Relaxed structures: Fm-3m Pd(100) on I4/mmm Ba4As2O(001)

17 cells of Pd(100) on 5 of Ba4As2O(001), with [053] along [2-10]; the film is strained by +1.1% and +1.1% in the plane and −1.7% along its normal. The learned potential PET-MAD placed the film on the substrate, for up to three pairs of terminations. DFT then relaxed up to 6 Å on each side of the interface, with the rest of the substrate held and the rest of the film rigid, and the same atoms of each slab alone.

The interface (As30Ba60O15Pd102), relaxed in r2SCAN+rVV10:
207
Lattice="5.1361 10.2722 0 -10.2722 5.1361 0 0 0 48" pbc="T T F"
Ba 0.001 0.014 6.621
Ba -5.135 5.15 6.621
Ba 0.001 5.15 6.621
Ba -5.135 10.286 6.621
Ba 0.001 10.286 6.621
As -2.571 2.566 7.354
As -7.707 7.702 7.354
As -2.571 7.702 7.354
As 2.565 7.702 7.354
As -2.571 12.838 7.354
O 0.003 0.004 9.185
O -5.133 5.14 9.185
O 0.003 5.14 9.185
O -5.133 10.276 9.185
O 0.003 10.276 9.185
Ba -5.139 2.574 9.601
Ba -0.003 2.574 9.601
Ba -7.707 5.139 9.597
Ba -2.571 5.139 9.597
Ba 2.565 5.139 9.597
Ba -5.139 7.71 9.601
Ba -0.003 7.71 9.601
Ba -2.571 10.275 9.597
Ba 2.565 10.275 9.597
Ba -5.139 12.846 9.601
As -2.568 2.568 12.091
As -7.704 7.704 12.091
As -2.568 7.704 12.091
As 2.568 7.704 12.091
As -2.568 12.84 12.091
Ba 0 0 12.769
Ba -5.136 5.136 12.769
Ba 0 5.136 12.769
Ba -5.136 10.272 12.769
Ba 0 10.272 12.769
Ba -2.568 2.568 15.351
Ba -7.704 7.704 15.351
Ba -2.568 7.704 15.351
Ba 2.568 7.704 15.351
Ba -2.568 12.84 15.351
As 0 0 16.029
As -5.136 5.136 16.029
As 0 5.136 16.029
As -5.136 10.272 16.029
As 0 10.272 16.029
Ba -5.136 2.568 18.371
O -2.568 2.568 18.371
Ba 0 2.568 18.371
Ba -7.704 5.136 18.371
Ba -2.568 5.136 18.371
Ba 2.568 5.136 18.371
O -7.704 7.704 18.371
Ba -5.136 7.704 18.371
O -2.568 7.704 18.371
Ba 0 7.704 18.371
O 2.568 7.704 18.371
Ba -2.568 10.272 18.371
Ba 2.568 10.272 18.371
Ba -5.136 12.84 18.371
O -2.568 12.84 18.371
As 0 0 20.712
As -5.136 5.136 20.712
As 0 5.136 20.712
As -5.136 10.272 20.712
As 0 10.272 20.712
Ba -2.568 2.568 21.39
Ba -7.704 7.704 21.39
Ba -2.568 7.704 21.39
Ba 2.568 7.704 21.39
Ba -2.568 12.84 21.39
Ba 0 0 23.972
Ba -5.136 5.136 23.972
Ba 0 5.136 23.972
Ba -5.136 10.272 23.972
Ba 0 10.272 23.972
As -2.568 2.568 24.651
As -7.704 7.704 24.651
As -2.568 7.704 24.651
As 2.568 7.704 24.651
As -2.568 12.84 24.651
O -10.256 5.139 26.643
O -5.115 10.265 26.625
O -5.103 5.107 26.677
O -0.024 5.123 26.651
O 0.013 10.288 26.685
Ba 2.577 5.152 26.825
Ba -7.694 5.171 26.855
Ba -5.163 7.712 26.878
Ba 0.054 7.699 26.895
Ba 2.597 10.243 26.917
Ba -5.058 12.818 26.944
Ba -0.013 2.567 26.967
Ba -2.568 5.209 26.985
Ba -0.105 12.832 27.003
Ba -2.571 10.169 27.055
As -7.735 7.716 29.146
As 2.636 7.739 29.215
As -2.53 7.734 29.462
As -2.573 12.692 29.521
Ba 0.271 5.167 29.744
Ba 0.004 10.091 29.738
Ba -5.371 10.276 29.727
Ba -4.903 15.207 29.728
Ba -5.219 5.458 29.804
As -2.246 2.299 30.282
Pd -8.02 7.795 31.609
Pd 3.385 8.018 31.588
Pd -2.61 6.566 31.681
Pd -2.097 9.243 31.702
Pd -1.451 12.033 31.701
Pd -4.114 12.642 31.664
Pd -3.223 3.919 31.816
Pd -0.494 3.2 31.854
Pd 3.899 10.818 31.921
Pd 1.278 11.496 31.886
Pd -8.548 5.091 31.989
Pd -5.343 7.266 31.983
Pd 0.756 8.629 31.956
Pd -7.476 10.499 31.966
Pd -5.968 4.362 32.082
Pd 0.107 6.034 32.169
Pd -4.703 9.886 32.181
Pd -0.377 10.371 33.741
Pd -5.231 14.269 33.728
Pd 0.57 1.589 33.806
Pd 1.155 4.218 33.832
Pd -1.61 4.919 33.842
Pd -4.237 5.519 33.816
Pd 2.361 9.737 33.839
Pd -2.993 10.981 33.824
Pd -5.77 11.667 33.812
Pd -2.174 2.223 33.883
Pd -4.885 2.761 33.875
Pd -6.991 6.171 33.879
Pd 1.841 7.05 33.905
Pd -1.002 7.703 33.862
Pd -3.623 8.187 33.885
Pd -6.465 8.834 33.897
Pd -2.522 13.623 33.868
Pd -8.682 5.059 35.741
Pd 0.101 5.967 35.737
Pd -4.722 9.921 35.736
Pd 4.034 10.802 35.745
Pd -0.505 3.248 35.762
Pd -3.23 3.862 35.774
Pd -5.947 4.458 35.751
Pd -2.605 6.57 35.782
Pd -5.329 7.184 35.771
Pd -8.075 7.77 35.788
Pd 3.444 8.113 35.773
Pd 0.704 8.705 35.756
Pd -2.008 9.315 35.776
Pd -7.441 10.511 35.767
Pd 1.304 11.398 35.761
Pd -1.403 12.006 35.772
Pd -4.135 12.622 35.762
Pd 0.555 1.593 37.667
Pd -2.164 2.197 37.667
Pd -4.883 2.802 37.667
Pd 1.159 4.312 37.667
Pd -1.56 4.917 37.667
Pd -4.279 5.521 37.667
Pd -6.998 6.125 37.667
Pd 1.763 7.031 37.667
Pd -0.956 7.636 37.667
Pd -3.675 8.24 37.667
Pd -6.394 8.844 37.667
Pd 2.367 9.75 37.667
Pd -0.352 10.355 37.667
Pd -3.071 10.959 37.667
Pd -5.79 11.563 37.667
Pd -2.467 13.678 37.667
Pd -5.186 14.282 37.667
Pd -0.503 3.255 39.563
Pd -3.222 3.859 39.563
Pd -5.941 4.463 39.563
Pd -8.66 5.067 39.563
Pd 0.102 5.974 39.563
Pd -2.617 6.578 39.563
Pd -5.337 7.182 39.563
Pd -8.056 7.786 39.563
Pd 3.425 8.088 39.563
Pd 0.706 8.693 39.563
Pd -2.013 9.297 39.563
Pd -4.732 9.901 39.563
Pd -7.451 10.505 39.563
Pd 4.029 10.808 39.563
Pd 1.31 11.412 39.563
Pd -1.409 12.016 39.563
Pd -4.128 12.62 39.563
Pd 0.556 1.593 41.448
Pd -2.163 2.197 41.448
Pd -4.882 2.801 41.448
Pd 1.161 4.312 41.448
Pd -1.559 4.916 41.448
Pd -4.278 5.52 41.448
Pd -6.997 6.125 41.448
Pd 1.765 7.031 41.448
Pd -0.954 7.635 41.448
Pd -3.673 8.239 41.448
Pd -6.393 8.844 41.448
Pd 2.369 9.75 41.448
Pd -0.35 10.354 41.448
Pd -3.069 10.959 41.448
Pd -5.788 11.563 41.448
Pd -2.465 13.678 41.448
Pd -5.184 14.282 41.448

The strained slab of Fm-3m Pd(100) alone (Pd102), relaxed in r2SCAN+rVV10:
102
Lattice="5.1361 10.2722 0 -10.2722 5.1361 0 0 0 23.04" pbc="T T F"
Pd -0.481 3.245 6.79
Pd -3.198 3.849 6.792
Pd -5.917 4.452 6.793
Pd -8.637 5.056 6.79
Pd 0.125 5.96 6.79
Pd -2.595 6.569 6.792
Pd -5.314 7.171 6.792
Pd -8.031 7.776 6.79
Pd 3.451 8.075 6.789
Pd 0.725 8.683 6.79
Pd -1.992 9.287 6.791
Pd -4.711 9.891 6.792
Pd -7.428 10.494 6.791
Pd 4.051 10.798 6.791
Pd 1.334 11.403 6.79
Pd -1.384 12.008 6.791
Pd -4.103 12.606 6.791
Pd 0.575 1.581 8.675
Pd -2.144 2.185 8.677
Pd -4.863 2.79 8.679
Pd 1.18 4.3 8.677
Pd -1.539 4.905 8.678
Pd -4.259 5.51 8.678
Pd -6.98 6.113 8.677
Pd 1.783 7.02 8.675
Pd -0.936 7.624 8.676
Pd -3.655 8.229 8.678
Pd -6.374 8.833 8.678
Pd 2.387 9.737 8.673
Pd -0.331 10.344 8.676
Pd -3.049 10.947 8.678
Pd -5.769 11.552 8.678
Pd -2.447 13.666 8.678
Pd -5.165 14.27 8.674
Pd -0.483 3.242 10.573
Pd -3.202 3.847 10.573
Pd -5.923 4.451 10.574
Pd -8.643 5.055 10.573
Pd 0.121 5.962 10.573
Pd -2.597 6.567 10.573
Pd -5.318 7.17 10.573
Pd -8.037 7.774 10.573
Pd 3.443 8.076 10.573
Pd 0.725 8.68 10.573
Pd -1.994 9.284 10.574
Pd -4.714 9.889 10.573
Pd -7.434 10.494 10.574
Pd 4.047 10.793 10.571
Pd 1.33 11.398 10.573
Pd -1.39 12.003 10.574
Pd -4.11 12.608 10.574
Pd 0.573 1.58 12.469
Pd -2.146 2.184 12.469
Pd -4.865 2.788 12.469
Pd 1.178 4.299 12.469
Pd -1.542 4.903 12.469
Pd -4.261 5.507 12.469
Pd -6.98 6.112 12.469
Pd 1.782 7.018 12.469
Pd -0.937 7.622 12.469
Pd -3.656 8.226 12.469
Pd -6.375 8.831 12.469
Pd 2.386 9.737 12.469
Pd -0.333 10.341 12.469
Pd -3.052 10.946 12.469
Pd -5.771 11.55 12.469
Pd -2.448 13.665 12.469
Pd -5.167 14.269 12.469
Pd -0.484 3.241 14.366
Pd -3.203 3.845 14.366
Pd -5.922 4.45 14.366
Pd -8.641 5.054 14.366
Pd 0.12 5.96 14.366
Pd -2.599 6.564 14.366
Pd -5.318 7.169 14.366
Pd -8.037 7.773 14.366
Pd 3.444 8.075 14.366
Pd 0.724 8.679 14.366
Pd -1.995 9.284 14.366
Pd -4.714 9.888 14.366
Pd -7.433 10.492 14.366
Pd 4.048 10.794 14.366
Pd 1.329 11.398 14.366
Pd -1.39 12.003 14.366
Pd -4.109 12.607 14.366
Pd 0.575 1.579 16.251
Pd -2.144 2.184 16.251
Pd -4.863 2.788 16.251
Pd 1.179 4.298 16.251
Pd -1.54 4.903 16.251
Pd -4.259 5.507 16.251
Pd -6.978 6.111 16.251
Pd 1.783 7.018 16.251
Pd -0.936 7.622 16.251
Pd -3.655 8.226 16.251
Pd -6.374 8.83 16.251
Pd 2.388 9.737 16.251
Pd -0.332 10.341 16.251
Pd -3.051 10.945 16.251
Pd -5.77 11.55 16.251
Pd -2.446 13.664 16.251
Pd -5.165 14.269 16.251
